Relaxed structures from a DFT study of these cases, among others:
- the (101) surface of Ni2Si (Pnma)
- the (111) surface of Ni2Si (Pnma)
- the (100) surface of Ni2Si (Pnma)
- the (110) surface of Ni2Si (Pnma)
- the (001) surface of Ni2Si (Pnma)
- the (012) surface of Ni2Si (Pnma)
- the (011) surface of Ni2Si (Pnma)
- the (102) surface of Ni2Si (Pnma)

They can include metastable forms and reference structures, such as a clean host or a free molecule. Learned potentials proposed many of the starting structures, and made any amorphous part.

A slab (44 Ni and 20 Si atoms), relaxed in rev-vdW-DF2 with the first 12 atoms held:
64
Lattice="3.7149 0 0 0 12.2553 0 0 0 28" pbc="T T F"
Ni 0.929 7.246 12.067
Ni 2.786 9.018 12.052
Ni 0.929 2.225 12.519
Ni 0.929 4.818 12.971
Si 2.786 3.413 13.19
Si 2.786 6.563 13.313
Si 0.929 9.246 13.397
Si 0.929 0.141 13.52
Ni 2.786 10.991 13.739
Ni 2.786 1.328 14.192
Ni 2.786 8.562 14.644
Ni 0.929 6.791 14.659
Ni 0.929 6.812 6.154
Ni 2.786 8.601 6.239
Ni 0.929 3.291 6.448
Ni 2.787 5.001 6.375
Ni 0.929 10.509 6.769
Si 2.786 11.711 7.143
Ni 0.929 0.808 7.292
Si 2.786 2.425 7.345
Si 0.929 5.202 7.662
Si 0.929 8.439 7.665
Ni 2.787 6.926 8.057
Ni 2.786 9.691 8.414
Ni 0.929 2.707 8.906
Ni 2.787 4.469 8.941
Ni 2.786 0.847 9.126
Ni 0.929 11.366 9.187
Ni 0.929 6.296 9.675
Ni 0.929 8.906 10.027
Si 2.786 7.507 10.326
Si 2.786 10.689 10.43
Si 0.929 1.084 10.501
Si 0.929 4.213 10.628
Ni 2.786 2.802 10.872
Ni 2.786 5.418 11.329
Ni 2.786 0.407 11.767
Ni 0.929 10.88 11.777
Ni 0.928 3.146 14.943
Ni 2.786 4.929 14.934
Ni 0.929 10.392 15.381
Ni 0.929 0.752 15.839
Si 2.786 11.596 16.082
Si 2.786 2.47 16.21
Si 0.929 5.12 16.28
Si 0.928 8.302 16.384
Ni 2.786 6.903 16.683
Ni 2.786 9.513 17.035
Ni 2.786 4.443 17.524
Ni 0.928 2.707 17.585
Ni 2.786 0.848 17.804
Ni 0.928 11.34 17.77
Ni 0.928 6.119 18.296
Ni 0.928 8.883 18.653
Si 2.786 7.37 19.046
Si 2.786 10.606 19.048
Si 0.928 1.129 19.365
Ni 2.786 2.746 19.419
Si 0.928 4.098 19.568
Ni 2.786 5.3 19.942
Ni 2.786 0.262 20.262
Ni 0.928 10.807 20.335
Ni 0.928 7.208 20.471
Ni 2.786 8.997 20.557

A slab (40 Ni and 20 Si atoms), relaxed in rev-vdW-DF2 with the first 12 atoms held:
60
Lattice="3.7149 0 0 0 12.2553 0 0 0 28" pbc="T T F"
Ni 0.929 7.246 11.777
Ni 2.786 9.018 11.763
Ni 0.929 2.225 12.229
Ni 0.929 4.818 12.682
Si 2.786 3.413 12.901
Si 2.786 6.563 13.024
Si 0.929 9.246 13.108
Si 0.929 0.141 13.231
Ni 2.786 10.991 13.45
Ni 2.786 1.328 13.902
Ni 0.929 6.791 14.369
Ni 2.786 8.562 14.354
Ni 2.786 4.908 6.118
Ni 0.929 3.38 6.368
Ni 0.929 10.497 6.587
Si 2.786 11.716 6.946
Ni 0.929 0.837 7.044
Si 2.786 2.434 7.171
Si 0.929 5.589 7.151
Si 0.929 8.363 7.387
Ni 2.786 7.001 7.735
Ni 2.786 9.566 8.052
Ni 2.786 4.512 8.594
Ni 0.929 2.674 8.713
Ni 2.786 0.814 8.899
Ni 0.929 11.339 8.91
Ni 0.929 6.339 9.335
Ni 0.929 8.924 9.755
Si 2.786 7.527 10.034
Si 2.786 10.651 10.11
Si 0.929 1.045 10.256
Si 0.929 4.269 10.295
Ni 2.786 2.829 10.588
Ni 2.786 5.441 11.014
Ni 2.786 0.396 11.495
Ni 0.929 10.882 11.483
Ni 0.929 3.157 14.637
Ni 2.786 4.927 14.649
Ni 0.929 10.367 15.118
Ni 0.929 0.724 15.543
Si 2.786 11.539 15.837
Si 2.786 2.508 15.876
Si 0.929 5.157 16.022
Si 0.929 8.281 16.098
Ni 2.787 6.884 16.378
Ni 2.787 9.47 16.797
Ni 0.929 2.738 17.232
Ni 2.786 4.468 17.222
Ni 2.787 0.879 17.418
Ni 0.929 11.296 17.539
Ni 0.929 6.241 18.08
Ni 0.929 8.806 18.396
Si 2.787 7.444 18.746
Si 0.929 1.119 18.961
Si 2.787 10.217 18.981
Ni 2.787 2.715 19.088
Si 0.929 4.091 19.186
Ni 2.787 5.31 19.545
Ni 2.787 0.171 19.762
Ni 0.93 10.898 20.015

A slab (36 Ni and 20 Si atoms), relaxed in rev-vdW-DF2 with the first 12 atoms held:
56
Lattice="3.7149 0 0 0 12.2553 0 0 0 27" pbc="T T F"
Ni 0.929 7.246 11.31
Ni 2.786 9.018 11.296
Ni 0.929 2.225 11.763
Ni 0.929 4.818 12.215
Si 2.786 3.413 12.434
Si 2.786 6.563 12.557
Si 0.929 9.246 12.641
Si 0.929 0.141 12.764
Ni 2.786 10.991 12.983
Ni 2.786 1.328 13.435
Ni 0.929 6.791 13.902
Ni 2.786 8.562 13.888
Ni 0.929 10.336 6.194
Si 2.786 11.565 6.544
Ni 0.929 0.724 6.59
Si 2.786 2.257 6.789
Si 0.929 5.309 6.962
Si 0.929 8.183 7.011
Ni 2.786 6.786 7.263
Ni 2.786 9.389 7.635
Ni 2.786 4.343 7.865
Ni 0.929 2.626 8.14
Ni 2.786 0.713 8.495
Ni 0.929 11.283 8.46
Ni 0.929 6.377 8.971
Ni 0.929 8.936 9.355
Si 2.786 7.559 9.545
Si 2.786 10.643 9.65
Si 0.929 1.045 9.795
Si 0.929 4.225 9.781
Ni 2.786 2.818 10.079
Ni 2.786 5.418 10.498
Ni 2.786 0.401 11.048
Ni 0.929 10.89 11.031
Ni 0.929 3.153 14.15
Ni 2.786 4.919 14.167
Ni 0.929 10.39 14.7
Ni 0.929 0.735 15.119
Si 2.786 2.508 15.403
Si 2.786 11.584 15.417
Si 0.929 5.165 15.548
Si 0.929 8.25 15.653
Ni 2.786 6.873 15.844
Ni 2.786 9.432 16.227
Ni 0.929 2.84 16.703
Ni 2.786 4.525 16.738
Ni 2.786 0.928 17.058
Ni 0.929 11.466 17.333
Ni 0.929 6.42 17.563
Ni 0.929 9.023 17.935
Si 2.786 7.626 18.188
Si 2.786 10.5 18.236
Si 0.929 1.297 18.409
Ni 2.786 2.829 18.608
Si 0.929 4.243 18.653
Ni 2.786 5.473 19.004

A slab (34 Ni and 20 Si atoms), relaxed in rev-vdW-DF2 with the first 12 atoms held:
54
Lattice="3.7149 0 0 0 12.2553 0 0 0 26" pbc="T T F"
Ni 2.786 9.018 10.843
Ni 0.929 7.246 10.858
Ni 0.929 2.225 11.31
Ni 0.929 4.818 11.763
Si 2.786 3.413 11.981
Si 2.786 6.563 12.105
Si 0.929 9.246 12.188
Si 0.929 0.141 12.312
Ni 2.786 10.991 12.53
Ni 2.786 1.328 12.983
Ni 0.929 6.791 13.45
Ni 2.786 8.562 13.435
Ni 0.929 0.699 6.119
Si 2.786 11.49 6.199
Si 2.786 2.211 6.358
Si 0.929 5.267 6.522
Si 0.929 8.139 6.699
Ni 2.786 6.763 6.801
Ni 2.786 9.362 7.144
Ni 2.786 4.306 7.412
Ni 0.929 2.567 7.711
Ni 0.929 11.135 7.756
Ni 2.786 0.643 8.095
Ni 0.929 6.353 8.532
Ni 0.929 8.931 8.936
Si 2.786 7.521 9.125
Si 2.786 10.637 9.148
Si 0.929 4.187 9.332
Si 0.929 0.979 9.368
Ni 2.786 2.782 9.616
Ni 2.786 5.376 10.056
Ni 0.929 10.891 10.542
Ni 2.786 0.375 10.609
Ni 0.929 3.178 13.684
Ni 2.786 4.917 13.751
Ni 0.929 10.432 14.237
Ni 0.929 0.771 14.677
Si 2.786 2.573 14.925
Si 2.786 11.621 14.961
Si 0.929 5.172 15.145
Si 0.929 8.287 15.168
Ni 2.786 6.878 15.356
Ni 2.786 9.455 15.761
Ni 0.929 2.91 16.198
Ni 2.786 4.673 16.536
Ni 2.786 0.986 16.582
Ni 0.929 11.502 16.881
Ni 0.929 6.446 17.149
Ni 0.929 9.045 17.492
Si 2.786 7.669 17.594
Si 2.786 10.541 17.771
Si 0.929 1.342 17.935
Si 0.929 4.319 18.094
Ni 2.786 2.854 18.174

A slab (40 Ni and 24 Si atoms), relaxed in rev-vdW-DF2 with the first 12 atoms held:
64
Lattice="3.7149 0 0 0 12.2553 0 0 0 28" pbc="T T F"
Si 0.929 1.096 11.969
Si 0.929 4.246 12.093
Ni 2.786 2.841 12.311
Ni 2.786 5.434 12.764
Ni 2.786 0.412 13.216
Ni 0.929 10.896 13.231
Ni 0.929 7.246 13.52
Ni 2.786 9.018 13.506
Ni 0.929 2.225 13.973
Ni 0.929 4.818 14.425
Si 2.786 3.413 14.644
Si 2.786 6.563 14.767
Si 2.783 3.241 6.062
Si 2.783 6.329 6.095
Si 0.925 9.342 6.372
Si 0.926 12.149 6.545
Ni 2.783 10.798 6.639
Ni 2.783 1.14 6.97
Ni 2.783 8.344 7.225
Ni 0.926 6.573 7.427
Ni 0.925 3.035 7.524
Ni 2.783 4.763 7.782
Ni 0.926 10.456 8.385
Ni 0.926 0.785 8.743
Si 2.783 2.498 8.926
Si 2.784 11.618 8.974
Si 0.926 5.029 9.111
Si 0.926 8.239 9.059
Ni 2.783 6.839 9.362
Ni 2.784 9.421 9.823
Ni 0.926 2.761 10.322
Ni 2.784 4.485 10.388
Ni 2.785 0.914 10.634
Ni 0.928 11.368 10.71
Ni 0.927 6.328 11.048
Ni 0.927 8.913 11.503
Si 2.784 7.516 11.72
Si 2.786 10.616 11.866
Si 0.929 9.299 14.871
Si 0.93 0.143 15.017
Ni 2.787 11.002 15.234
Ni 2.787 1.331 15.688
Ni 2.787 8.547 16.027
Ni 0.929 6.745 16.102
Ni 0.93 3.174 16.348
Ni 2.788 4.898 16.415
Ni 0.93 10.493 16.914
Ni 0.931 0.82 17.375
Si 2.788 2.63 17.625
Si 2.788 11.675 17.678
Si 0.93 5.161 17.81
Si 0.93 8.296 17.763
Ni 2.788 6.874 17.994
Ni 2.788 9.458 18.352
Ni 0.931 2.896 18.954
Ni 2.788 4.624 19.213
Ni 2.788 1.086 19.309
Ni 0.931 11.571 19.512
Ni 0.931 6.519 19.766
Ni 0.931 9.116 20.097
Si 2.788 7.765 20.192
Si 2.788 10.572 20.365
Si 0.93 1.331 20.642
Si 0.931 4.418 20.674

A slab (40 Ni and 22 Si atoms), relaxed in rev-vdW-DF2 with the first 12 atoms held:
62
Lattice="3.7149 0 0 0 12.2553 0 0 0 28" pbc="T T F"
Si 0.929 1.096 11.846
Si 0.929 4.246 11.969
Ni 2.786 2.841 12.188
Ni 2.786 5.434 12.641
Ni 2.786 0.412 13.093
Ni 0.929 10.896 13.108
Ni 0.929 7.246 13.397
Ni 2.786 9.018 13.382
Ni 0.929 2.225 13.849
Ni 0.929 4.818 14.302
Si 2.786 3.413 14.521
Si 2.786 6.563 14.644
Si 2.784 6.376 6.03
Si 0.927 9.386 6.244
Si 0.927 12.21 6.405
Ni 2.784 10.823 6.492
Ni 2.784 1.088 6.962
Ni 2.784 8.403 7.135
Ni 0.927 6.622 7.308
Ni 0.927 3.057 7.562
Ni 2.785 4.797 7.636
Ni 0.927 10.466 8.254
Ni 0.927 0.796 8.659
Si 2.785 2.549 8.772
Si 2.785 11.653 8.804
Si 0.928 5.044 8.949
Si 0.927 8.265 8.957
Ni 2.785 6.875 9.267
Ni 2.785 9.476 9.707
Ni 0.928 2.761 10.231
Ni 2.785 4.502 10.257
Ni 2.786 0.928 10.495
Ni 0.929 11.368 10.582
Ni 0.928 6.317 10.921
Ni 0.928 8.909 11.374
Si 2.785 7.51 11.604
Si 2.786 10.623 11.751
Si 0.929 9.291 14.739
Si 0.928 0.149 14.886
Ni 2.786 11.005 15.116
Ni 2.786 1.342 15.569
Ni 2.786 8.546 15.908
Ni 0.929 6.731 15.995
Ni 0.928 3.157 16.233
Ni 2.786 4.898 16.259
Ni 0.928 10.439 16.783
Ni 0.928 0.785 17.224
Si 2.786 2.615 17.541
Si 2.786 11.649 17.533
Si 0.928 5.11 17.718
Si 0.928 8.262 17.686
Ni 2.786 6.864 17.831
Ni 2.786 9.449 18.236
Ni 0.928 2.863 18.854
Ni 2.786 4.603 18.928
Ni 2.786 1.038 19.182
Ni 0.928 11.511 19.356
Ni 0.928 6.572 19.528
Ni 0.929 9.091 19.997
Si 2.786 7.704 20.085
Si 2.786 10.529 20.246
Si 0.928 1.283 20.46

A slab (38 Ni and 20 Si atoms), relaxed in rev-vdW-DF2 with the first 14 atoms held:
58
Lattice="6.2416 0 0 -2.2111 7.6469 0 0 0 27" pbc="T T F"
Ni 3.961 2.586 11.299
Ni 3.179 7.106 11.264
Si 1.865 4.063 11.497
Si 3.26 0.323 11.694
Ni 1.683 1.904 12.266
Ni -0.266 3.771 12.417
Ni 3.698 4.941 12.599
Ni 1.231 5.916 12.711
Ni -1.047 7.086 12.894
Ni 5.457 1.306 13.045
Si 3.88 2.887 13.617
Si 3.064 6.794 13.814
Ni 3.179 0.624 14.012
Ni 1.75 3.751 14.047
Si -1.265 5.468 6.14
Si 0.024 1.697 6.169
Ni 3.842 7.235 6.838
Ni 4.1 1.38 7.031
Ni 1.851 2.623 7.143
Ni -0.68 3.581 7.168
Ni 3.292 4.751 7.531
Ni 1.477 6.629 7.601
Si 2 0.483 7.907
Si 1.107 4.489 8.193
Ni -0.838 5.928 8.468
Ni -0.098 1.423 8.609
Si 3.997 2.89 8.697
Si 3.248 6.789 8.965
Ni 3.834 0.738 9.522
Ni 1.9 2.646 9.693
Ni -0.39 3.761 9.825
Ni 3.47 4.757 10.023
Ni 1.168 5.886 10.143
Ni 1.445 0.146 10.239
Si -0.137 1.727 10.885
Si -0.95 5.643 11.059
Si -0.362 5.214 14.252
Si 1.036 1.482 14.426
Ni -0.547 3.064 15.072
Ni 3.76 4.971 15.168
Ni 1.459 6.1 15.288
Ni -0.923 7.096 15.486
Ni 5.24 0.564 15.617
Ni 3.306 2.472 15.789
Si 1.681 4.068 16.346
Si 3.143 0.32 16.614
Ni 0.997 1.787 16.702
Ni -0.474 4.929 16.842
Si 3.822 6.368 17.118
Si 5.14 2.727 17.404
Ni 3.452 4.228 17.71
Ni 1.636 6.106 17.78
Ni -0.633 7.275 18.143
Ni 5.288 0.587 18.168
Ni 3.04 1.83 18.28
Ni 1.086 3.622 18.473
Si 0.874 1.512 19.142
Si -0.048 5.389 19.171

A slab (38 Ni and 18 Si atoms), relaxed in rev-vdW-DF2 with the first 14 atoms held:
56
Lattice="6.2416 0 0 -2.2111 7.6469 0 0 0 26" pbc="T T F"
Ni 3.961 2.586 11.101
Ni 3.179 7.106 11.067
Si 1.865 4.063 11.299
Si 3.26 0.323 11.497
Ni 1.683 1.904 12.069
Ni -0.266 3.771 12.22
Ni 3.698 4.941 12.402
Ni 1.231 5.916 12.514
Ni -1.047 7.086 12.697
Ni 5.457 1.306 12.848
Si 3.88 2.887 13.419
Si 3.064 6.794 13.617
Ni 3.179 0.624 13.815
Ni 1.75 3.751 13.85
Si -1.206 5.448 6.044
Ni 3.96 7.312 6.707
Ni 4.112 1.3 6.903
Ni 1.943 2.615 7.026
Ni -0.721 3.477 6.96
Ni 3.275 4.803 7.332
Ni 1.478 6.595 7.42
Si 1.983 0.468 7.713
Si 1.053 4.433 7.961
Ni -0.824 5.907 8.348
Ni -0.069 1.491 8.357
Si 3.955 2.901 8.482
Si 3.266 6.824 8.762
Ni 3.845 0.738 9.338
Ni 1.892 2.639 9.541
Ni -0.403 3.745 9.639
Ni 3.479 4.765 9.82
Ni 1.192 5.87 9.931
Ni 1.445 0.151 10.052
Si -0.146 1.707 10.659
Si -0.933 5.641 10.87
Si -0.379 5.216 14.047
Si 1.044 1.503 14.257
Ni -0.547 3.059 14.864
Ni 3.737 4.986 14.985
Ni 1.45 6.091 15.096
Ni -0.91 7.111 15.277
Ni 5.249 0.571 15.376
Ni 3.295 2.471 15.578
Si 1.663 4.032 16.154
Si 3.185 0.309 16.435
Ni 0.967 1.719 16.56
Ni -0.489 4.95 16.569
Si 3.877 6.424 16.955
Si 5.157 2.742 17.203
Ni 3.451 4.261 17.497
Ni 1.655 6.053 17.584
Ni 5.197 0.595 17.89
Ni 3.027 1.911 18.013
Ni -0.592 7.379 17.957
Ni 0.969 3.544 18.209
Si -0.106 5.409 18.873

A slab (46 Ni and 20 Si atoms), relaxed in rev-vdW-DF2 with the first 12 atoms held:
66
Lattice="6.2416 0 0 -2.2111 7.6469 0 0 0 28" pbc="T T F"
Ni 3.442 4.751 11.942
Ni 1.164 5.92 12.125
Ni 1.426 0.141 12.276
Si -0.15 1.721 12.848
Si -0.967 5.628 13.045
Ni 3.179 7.106 13.243
Ni 3.961 2.586 13.278
Si 1.865 4.063 13.476
Si 3.26 0.323 13.673
Ni 1.683 1.904 14.245
Ni -0.266 3.771 14.396
Ni 3.698 4.941 14.579
Ni -0.131 6.158 6.215
Ni 0.099 0.134 6.355
Ni 4.219 1.455 6.507
Ni 1.416 2.423 6.461
Ni -0.747 3.693 6.79
Ni 3.708 5.45 6.866
Si 1.952 6.907 7.069
Si 3.278 3.284 7.382
Ni 1.385 4.711 7.7
Ni 2.147 0.399 7.759
Si -0.078 1.758 7.935
Si -0.746 5.655 8.233
Ni 3.841 7.226 8.764
Ni 4.097 1.472 8.993
Ni 1.83 2.603 9.097
Ni -0.556 3.597 9.281
Ni 3.4 4.714 9.373
Ni 1.412 6.626 9.424
Si 2.045 0.536 10.072
Si 1.275 4.49 10.279
Ni -0.083 1.405 10.533
Ni -0.857 5.947 10.517
Si 4.078 2.902 10.753
Si 3.212 6.783 10.898
Ni 3.871 0.73 11.497
Ni 1.938 2.599 11.658
Ni -0.314 3.777 11.84
Ni 1.213 5.914 14.681
Ni -1.04 7.092 14.863
Ni 5.48 1.314 15.024
Si 3.928 2.908 15.623
Si 3.063 6.789 15.768
Ni 3.192 0.639 15.988
Ni 1.756 3.744 16.003
Si -0.376 5.201 16.242
Si 1.065 1.508 16.448
Ni -0.514 3.065 17.097
Ni 3.741 4.977 17.148
Ni 1.454 6.094 17.24
Ni -0.931 7.088 17.424
Ni 5.255 0.572 17.528
Ni 3.299 2.465 17.756
Si 1.645 4.036 18.287
Si 3.188 0.286 18.586
Ni 0.963 1.645 18.762
Ni -0.487 4.98 18.822
Si 3.863 6.407 19.14
Si 5.189 2.784 19.452
Ni 3.432 4.241 19.655
Ni 1.646 5.998 19.731
Ni 5.132 0.589 20.015
Ni -0.517 7.268 20.06
Ni 3.011 1.91 20.166
Ni 1.03 3.533 20.306

A slab (44 Ni and 20 Si atoms), relaxed in rev-vdW-DF2 with the first 12 atoms held:
64
Lattice="6.2416 0 0 -2.2111 7.6469 0 0 0 28" pbc="T T F"
Ni 3.442 4.751 11.791
Ni 1.164 5.92 11.973
Ni 1.426 0.141 12.125
Si -0.15 1.721 12.697
Si -0.967 5.628 12.894
Ni 3.961 2.586 13.127
Ni 3.179 7.106 13.092
Si 1.865 4.063 13.325
Si 3.26 0.323 13.522
Ni 1.683 1.904 14.094
Ni -0.266 3.771 14.245
Ni 3.698 4.941 14.428
Ni 0.022 0.173 6.251
Ni 4.117 1.452 6.357
Ni 1.42 2.397 6.385
Ni -0.767 3.651 6.65
Ni 3.607 5.448 6.752
Si 1.981 6.959 7.079
Si 3.268 3.299 7.262
Ni 2.138 0.276 7.611
Ni 1.342 4.74 7.639
Si -0.125 1.76 7.818
Si -0.718 5.699 7.821
Ni 3.911 7.215 8.64
Ni 4.063 1.474 8.846
Ni 1.8 2.583 8.947
Ni -0.58 3.649 9.106
Ni 3.383 4.72 9.242
Ni 1.474 6.636 9.356
Si 2.044 0.525 9.93
Si 1.258 4.48 10.131
Ni -0.824 5.934 10.301
Ni -0.09 1.432 10.371
Si 4.081 2.908 10.6
Si 3.274 6.802 10.777
Ni 3.88 0.733 11.351
Ni 1.937 2.604 11.504
Ni -0.322 3.782 11.688
Ni 1.221 5.909 14.531
Ni -1.039 7.087 14.715
Ni 5.471 1.311 14.868
Si 3.866 2.89 15.442
Si 3.059 6.783 15.619
Ni 3.199 0.613 15.848
Ni 1.722 3.757 15.918
Si -0.36 5.211 16.087
Si 1.065 1.519 16.289
Ni -0.575 3.055 16.863
Ni 3.757 4.972 16.977
Ni 1.478 6.042 17.113
Ni -0.901 7.109 17.272
Ni 5.288 0.571 17.373
Ni 3.229 2.477 17.579
Si 3.234 0.284 18.401
Si 1.616 3.993 18.398
Ni 0.971 1.768 18.608
Ni -0.444 4.952 18.58
Si 3.872 6.392 18.957
Si 5.158 2.733 19.14
Ni 3.533 4.244 19.467
Ni 1.665 6.041 19.569
Ni -0.522 7.294 19.833
Ni 5.235 0.593 19.862
Ni 3.087 1.871 19.967

A slab (42 Ni and 20 Si atoms), relaxed in rev-vdW-DF2 with the first 12 atoms held:
62
Lattice="6.2416 0 0 -2.2111 7.6469 0 0 0 27" pbc="T T F"
Ni 3.442 4.751 11.609
Ni 1.164 5.92 11.791
Ni 1.426 0.141 11.942
Si -0.15 1.721 12.514
Si -0.967 5.628 12.711
Ni 3.961 2.586 12.944
Ni 3.179 7.106 12.91
Si 1.865 4.063 13.142
Si 3.26 0.323 13.34
Ni 1.683 1.904 13.912
Ni -0.266 3.771 14.063
Ni 3.698 4.941 14.245
Ni 4.141 1.455 6.233
Ni 1.524 2.527 6.221
Ni -0.739 3.656 6.47
Ni 3.577 5.477 6.568
Si 1.9 6.95 6.946
Si 3.353 3.337 7.162
Ni 2.061 0.314 7.464
Si -0.061 1.7 7.52
Ni 1.335 4.745 7.482
Si -0.744 5.692 7.681
Ni 3.832 7.235 8.353
Ni 4.097 1.447 8.663
Ni 1.819 2.588 8.769
Ni -0.579 3.608 8.912
Ni 3.383 4.745 9.084
Ni 1.455 6.627 9.214
Si 2.066 0.546 9.766
Si 1.242 4.466 9.954
Ni -0.834 5.947 10.107
Ni -0.07 1.407 10.18
Si 4.077 2.904 10.408
Si 3.288 6.809 10.575
Ni 3.899 0.735 11.176
Ni 1.937 2.604 11.327
Ni -0.332 3.779 11.504
Ni 1.231 5.912 14.35
Ni -1.039 7.088 14.527
Ni 5.453 1.31 14.679
Si 3.853 2.883 15.279
Si 3.063 6.788 15.446
Ni 3.18 0.637 15.673
Ni 1.732 3.745 15.747
Si -0.344 5.225 15.9
Si 1.044 1.498 16.088
Ni -0.556 3.064 16.64
Ni 3.757 4.947 16.77
Ni 1.477 6.083 16.942
Ni -0.919 7.103 17.086
Ni 5.255 0.597 17.191
Ni 3.307 2.456 17.5
Si 1.642 3.999 18.173
Si 3.172 0.344 18.335
Ni 1.049 1.73 18.39
Ni -0.436 4.946 18.373
Si 3.787 6.353 18.692
Si 5.239 2.74 18.908
Ni 3.563 4.213 19.287
Ni 1.638 6.035 19.385
Ni 5.211 0.589 19.622
Ni -0.625 7.163 19.633

A slab (38 Ni and 20 Si atoms), relaxed in rev-vdW-DF2 with the first 12 atoms held:
58
Lattice="6.2416 0 0 -2.2111 7.6469 0 0 0 27" pbc="T T F"
Ni 3.442 4.751 11.314
Ni 1.164 5.92 11.497
Ni 1.426 0.141 11.648
Si -0.15 1.721 12.22
Si -0.967 5.628 12.417
Ni 3.961 2.586 12.65
Ni 3.179 7.106 12.615
Si 1.865 4.063 12.848
Si 3.26 0.323 13.045
Ni 1.683 1.904 13.617
Ni -0.266 3.771 13.768
Ni 3.698 4.941 13.951
Ni 3.44 5.467 6.254
Ni -0.995 3.543 6.371
Si 3.077 3.306 6.725
Si 1.861 7.001 6.734
Ni 2.006 0.277 7.262
Si 0.112 1.778 7.302
Ni 1.259 4.78 7.281
Si -0.867 5.654 7.354
Ni 4.124 1.526 7.961
Ni 3.787 7.257 8.017
Ni 1.875 2.622 8.5
Ni -0.539 3.626 8.685
Ni 3.391 4.76 8.778
Ni 1.489 6.696 8.984
Si 2.099 0.595 9.501
Si 1.268 4.5 9.693
Ni -0.809 5.984 9.774
Ni -0.088 1.41 9.862
Si 4.047 2.873 10.024
Si 3.335 6.814 10.287
Ni 3.925 0.753 10.89
Ni 1.936 2.596 11.046
Ni -0.354 3.777 11.21
Ni 1.252 5.914 14.056
Ni -1.037 7.095 14.219
Ni 5.426 1.291 14.375
Si 3.805 2.877 14.978
Si 3.093 6.818 15.241
Ni 3.198 0.634 15.403
Ni 1.708 3.708 15.491
Si -0.37 5.191 15.572
Si 1.01 1.449 15.765
Ni -0.591 2.995 16.281
Ni 3.749 4.931 16.487
Ni 1.438 6.065 16.581
Ni -0.976 7.069 16.765
Ni 3.353 2.434 17.248
Ni 5.227 0.519 17.304
Si 1.766 4.037 17.911
Si 2.997 0.267 17.963
Ni 1.104 1.768 18.003
Ni -0.36 4.911 17.984
Si 5.279 2.69 18.532
Si 4.063 6.385 18.54
Ni 1.893 6.148 18.894
Ni 3.7 4.224 19.011

A slab (36 Ni and 20 Si atoms), relaxed in rev-vdW-DF2 with the first 12 atoms held:
56
Lattice="6.2416 0 0 -2.2111 7.6469 0 0 0 26" pbc="T T F"
Ni 3.442 4.751 11.163
Ni 1.164 5.92 11.346
Ni 1.426 0.141 11.497
Si -0.15 1.721 12.069
Si -0.967 5.628 12.266
Ni 3.961 2.586 12.499
Ni 3.179 7.106 12.464
Si 1.865 4.063 12.697
Si 3.26 0.323 12.894
Ni 1.683 1.904 13.466
Ni -0.266 3.771 13.617
Ni 3.698 4.941 13.8
Ni 3.455 5.528 6.097
Si 1.897 7.053 6.6
Si 3.473 3.411 6.727
Ni 2.016 0.195 7.121
Ni 1.273 4.868 7.152
Si -0.888 5.599 7.226
Si 0.169 1.683 7.264
Ni 4.166 1.485 7.802
Ni 3.802 7.22 7.923
Ni 1.927 2.659 8.264
Ni -0.621 3.563 8.29
Ni 3.364 4.792 8.681
Ni 1.485 6.712 8.864
Si 2.09 0.624 9.343
Si 1.179 4.48 9.475
Ni -0.808 5.966 9.621
Ni -0.101 1.433 9.727
Si 4.057 2.886 9.852
Si 3.331 6.826 10.17
Ni 3.913 0.769 10.744
Ni 1.936 2.623 10.854
Ni -0.367 3.775 11.029
Ni 1.265 5.916 13.934
Ni -1.038 7.068 14.109
Ni 5.438 1.275 14.219
Si 3.809 2.866 14.793
Si 3.083 6.805 15.111
Ni 3.21 0.611 15.236
Ni 1.706 3.726 15.342
Si -0.281 5.211 15.489
Si 1.019 1.42 15.62
Ni -0.587 2.979 16.099
Ni 3.776 4.899 16.281
Ni 1.519 6.129 16.674
Ni -1.03 7.032 16.7
Ni 3.338 2.471 17.04
Ni 5.184 0.56 17.161
Si 2.939 0.362 17.698
Si 1.786 4.092 17.737
Ni 1.093 1.851 17.843
Ni -0.375 4.823 17.811
Si 3.665 6.281 18.236
Si 5.243 2.638 18.363
Ni 3.685 4.163 18.866

A slab (42 Ni and 24 Si atoms), relaxed in rev-vdW-DF2 with the first 14 atoms held:
66
Lattice="6.2416 0 0 -2.2111 7.6469 0 0 0 28" pbc="T T F"
Ni -0.07 1.42 11.927
Ni -0.851 5.94 11.892
Si 4.076 2.897 12.125
Si 3.26 6.805 12.322
Ni 3.894 0.738 12.894
Ni 1.945 2.606 13.045
Ni -0.332 3.775 13.228
Ni 3.442 4.751 13.34
Ni 1.164 5.92 13.522
Ni 1.426 0.141 13.673
Si -0.15 1.721 14.245
Si -0.967 5.628 14.443
Ni 3.179 7.106 14.641
Ni 3.961 2.586 14.675
Si 4.146 5.894 6.112
Si -0.492 2.347 6.167
Ni 3.359 3.838 6.584
Si 1.088 4.318 6.582
Ni 2.002 6.482 6.558
Si 2.391 0.435 6.701
Ni 0.102 0.301 7.287
Ni -0.255 6.001 7.361
Ni 4.123 1.527 7.61
Ni 1.561 2.346 7.678
Ni -0.713 3.617 8.137
Ni 3.712 5.541 8.358
Si 2.102 7.135 8.729
Si 3.34 3.308 8.871
Ni 1.404 4.793 9.011
Ni 2.111 0.274 9.159
Si 0.035 1.729 9.294
Si -0.674 5.657 9.622
Ni 4.149 1.486 10.248
Ni 3.914 7.255 10.176
Ni 1.845 2.617 10.457
Ni -0.566 3.584 10.638
Ni 3.373 4.744 10.795
Ni 1.426 6.634 10.892
Si 2.068 0.573 11.491
Si 1.252 4.474 11.683
Si 1.857 4.051 14.884
Si 3.253 0.305 15.076
Ni 1.683 1.891 15.676
Ni -0.264 3.781 15.772
Ni 3.675 4.941 15.929
Ni 1.264 5.908 16.111
Ni -1.04 7.04 16.32
Ni 5.436 1.27 16.391
Si 3.781 2.868 16.945
Si 3.074 6.796 17.275
Ni 3.209 0.603 17.408
Ni 1.703 3.731 17.556
Si -0.233 5.215 17.695
Si 1.006 1.388 17.839
Ni -0.604 2.981 18.209
Ni 3.82 4.905 18.431
Ni 1.546 6.176 18.887
Ni -1.017 6.996 18.956
Ni 3.362 2.521 19.207
Ni 5.215 0.574 19.285
Si 2.926 0.44 19.865
Ni 1.105 2.042 20.01
Si 2.02 4.206 19.986
Ni -0.252 4.685 19.982
Si 3.6 6.174 20.401
Si 5.203 2.63 20.455
